Relaxed structures from a DFT study of a vacancy of S beside a vacancy of S across the layer in free-standing monolayer 1T-PtS2

They can include metastable forms and reference structures, such as a clean host or a free molecule. Learned potentials proposed many of the starting structures, and made any amorphous part.

A slab (Pt25S48, charge -1, net moment 1 μB), relaxed in rev-vdW-DF2:
73
Lattice="17.756 0 0 -8.878 15.3771 0 0 0 18" pbc="T T F"
S 12.456 1.04 7.739
S 16.084 1.039 7.748
S 0.039 4.004 7.747
S -1.775 7.145 7.739
S 1.781 7.141 7.723
S -0.004 10.243 7.71
S 3.568 10.242 7.726
S -1.798 13.34 7.726
S 1.781 13.335 7.71
S 5.36 13.34 7.724
S 5.258 1.039 7.772
S 8.86 1.043 7.756
S 3.525 4.051 7.77
S 7.09 4.096 7.803
S 10.647 4.104 7.798
S 14.205 4.1 7.765
S 5.324 7.152 7.78
S 8.875 7.178 7.815
S 12.423 7.18 7.798
S -3.576 10.258 7.756
S 7.121 10.266 7.78
S 10.651 10.264 7.804
S -5.373 13.379 7.773
S 8.908 13.374 7.771
Pt -1.707 3.035 8.945
Pt -0.004 12.304 8.949
Pt 7.07 0.006 8.986
Pt 10.663 0.005 8.965
Pt 14.258 0.013 8.962
Pt 0.087 0.151 9.002
Pt 1.689 2.924 9
Pt 5.273 3.063 9.038
Pt 8.869 3.07 9.035
Pt 12.462 3.07 9.014
Pt -3.53 6.126 9.014
Pt 0.016 6.098 8.961
Pt 3.523 6.101 8.999
Pt 7.088 6.143 9.047
Pt -5.327 9.237 9.035
Pt -1.776 9.216 8.965
Pt 1.776 9.21 8.953
Pt 5.327 9.226 9
Pt 8.878 9.242 9.047
Pt -3.573 12.327 8.986
Pt 3.565 12.309 8.953
Pt -7.118 12.355 9.039
Pt 7.131 12.351 9
Pt 3.482 0.04 9.055
Pt 10.657 6.149 9.051
S 10.672 2.032 10.244
S 14.273 2.037 10.228
S -1.73 5.074 10.228
S 1.746 5.077 10.228
S -3.526 8.194 10.244
S 0.002 8.188 10.196
S 3.532 8.186 10.22
S -1.769 11.273 10.202
S 1.778 11.275 10.184
S 5.33 11.3 10.22
S 0.007 14.348 10.202
S -3.552 14.352 10.236
S 3.563 14.356 10.197
S 7.13 14.402 10.229
S 3.448 2.037 10.253
S 7.075 2.035 10.261
S 5.294 5.113 10.276
S 8.873 5.118 10.29
S 12.451 5.113 10.274
S 7.086 8.211 10.274
S 10.658 8.21 10.291
S -5.327 11.307 10.262
S 8.872 11.311 10.276
S -7.142 14.448 10.254

A slab (Pt25S48, charge -2), relaxed in r2SCAN+rVV10:
73
Lattice="17.6178 0 0 -8.8089 15.2574 0 0 0 18" pbc="T T F"
S 8.837 12.937 7.615
S 8.792 1.039 7.844
S 12.371 1.042 7.824
S 14.034 4.114 7.817
S -1.761 7.095 7.833
S 1.77 7.086 7.828
S 7.05 10.144 7.835
S -3.552 10.175 7.834
S 0 10.168 7.785
S 3.547 10.157 7.807
S -1.782 13.244 7.798
S 1.773 13.24 7.775
S 5.332 13.244 7.776
S -5.331 13.279 7.84
S 5.213 1.037 7.871
S 16.029 1.066 7.881
S 0.046 3.982 7.876
S 3.499 4.024 7.881
S 7.028 4.056 7.904
S 10.551 4.068 7.886
S 5.275 7.084 7.878
S 8.796 7.095 7.89
S 12.316 7.121 7.876
S 10.575 10.149 7.853
Pt 10.592 0.008 9.043
Pt 14.184 0.021 9.026
Pt 1.765 9.147 9.04
Pt -1.761 9.154 9.048
Pt 0.002 12.215 9.019
Pt 3.551 12.222 9.014
Pt 7.09 12.228 9.016
Pt 3.439 0.033 9.148
Pt 7.013 0.006 9.071
Pt 1.68 2.906 9.141
Pt 5.227 3.033 9.149
Pt 8.797 3.041 9.132
Pt -1.706 3.055 9.057
Pt 12.36 3.051 9.099
Pt -3.513 6.096 9.102
Pt 0.015 6.064 9.071
Pt 3.494 6.057 9.108
Pt 7.028 6.087 9.142
Pt 10.569 6.097 9.134
Pt -5.287 9.164 9.115
Pt 5.284 9.151 9.09
Pt 8.806 9.154 9.101
Pt -3.547 12.234 9.056
Pt 10.551 12.226 9.067
Pt 0.138 0.241 9.192
S 7.19 14.294 10.19
S 10.593 2.008 10.337
S 14.161 2.029 10.302
S -1.736 5.069 10.329
S 1.731 5.053 10.345
S -3.486 8.142 10.344
S 3.489 8.129 10.329
S 0.002 8.15 10.292
S -5.281 11.23 10.342
S -1.749 11.196 10.276
S 1.773 11.203 10.256
S 5.293 11.229 10.296
S 8.804 11.207 10.304
S -3.52 14.231 10.318
S 0.016 14.236 10.278
S 3.562 14.247 10.256
S -7.099 14.288 10.309
S 3.422 2.003 10.365
S 7.02 2.008 10.364
S 5.25 5.073 10.385
S 8.803 5.075 10.385
S 12.349 5.081 10.36
S 7.032 8.147 10.355
S 10.572 8.147 10.362

A slab (Pt25S48, charge -2, net moment 2 μB), relaxed in rev-vdW-DF2:
73
Lattice="17.756 0 0 -8.878 15.3771 0 0 0 18" pbc="T T F"
S 14.068 4.18 7.686
S 0.003 10.236 7.724
S -1.792 13.336 7.744
S 1.79 13.332 7.723
S 5.263 1.036 7.805
S 8.861 1.047 7.779
S 12.463 1.041 7.757
S 16.126 1.058 7.804
S 0.045 3.958 7.806
S 3.586 4.076 7.766
S 7.089 4.101 7.828
S 10.625 4.114 7.806
S -1.772 7.138 7.758
S 1.787 7.127 7.752
S 5.324 7.159 7.818
S 8.863 7.184 7.839
S 12.403 7.194 7.807
S 3.577 10.236 7.756
S -3.578 10.255 7.779
S 7.116 10.263 7.818
S 10.647 10.262 7.828
S 5.375 13.341 7.752
S 8.916 13.308 7.765
S -5.368 13.377 7.805
Pt 7.076 0.001 9.01
Pt 10.671 0.005 8.981
Pt 14.276 0.023 8.983
Pt -1.723 3.045 8.999
Pt 12.443 3.079 9.017
Pt 0.016 6.078 8.984
Pt 3.526 6.093 9.03
Pt 14.209 6.137 9.017
Pt -1.771 9.209 8.981
Pt 1.779 9.202 8.974
Pt 5.327 9.227 9.043
Pt -3.566 12.324 9.01
Pt 0.004 12.299 8.963
Pt 3.573 12.311 8.974
Pt 7.14 12.352 9.029
Pt 3.489 0.036 9.092
Pt 0.14 0.175 9.071
Pt 1.694 2.866 9.073
Pt 5.283 3.058 9.072
Pt 8.866 3.07 9.061
Pt 7.087 6.144 9.078
Pt 10.648 6.154 9.065
Pt -5.328 9.24 9.061
Pt 8.876 9.243 9.078
Pt -7.109 12.348 9.072
S 14.251 2.061 10.227
S 1.751 5.027 10.227
S -1.762 5.079 10.228
S 0.003 8.181 10.213
S -1.757 11.266 10.219
S 1.782 11.273 10.201
S 0.019 14.341 10.219
S 3.57 14.359 10.212
S 7.176 14.423 10.225
S 3.47 2.026 10.296
S 7.075 2.02 10.3
S 10.675 2.023 10.27
S 5.298 5.108 10.309
S 8.873 5.115 10.314
S 12.441 5.119 10.275
S -3.517 8.196 10.271
S 3.522 8.181 10.26
S 7.087 8.21 10.312
S 10.66 8.211 10.314
S -5.315 11.315 10.3
S 5.33 11.312 10.26
S 8.879 11.311 10.308
S -3.528 14.338 10.274
S -7.122 14.435 10.295
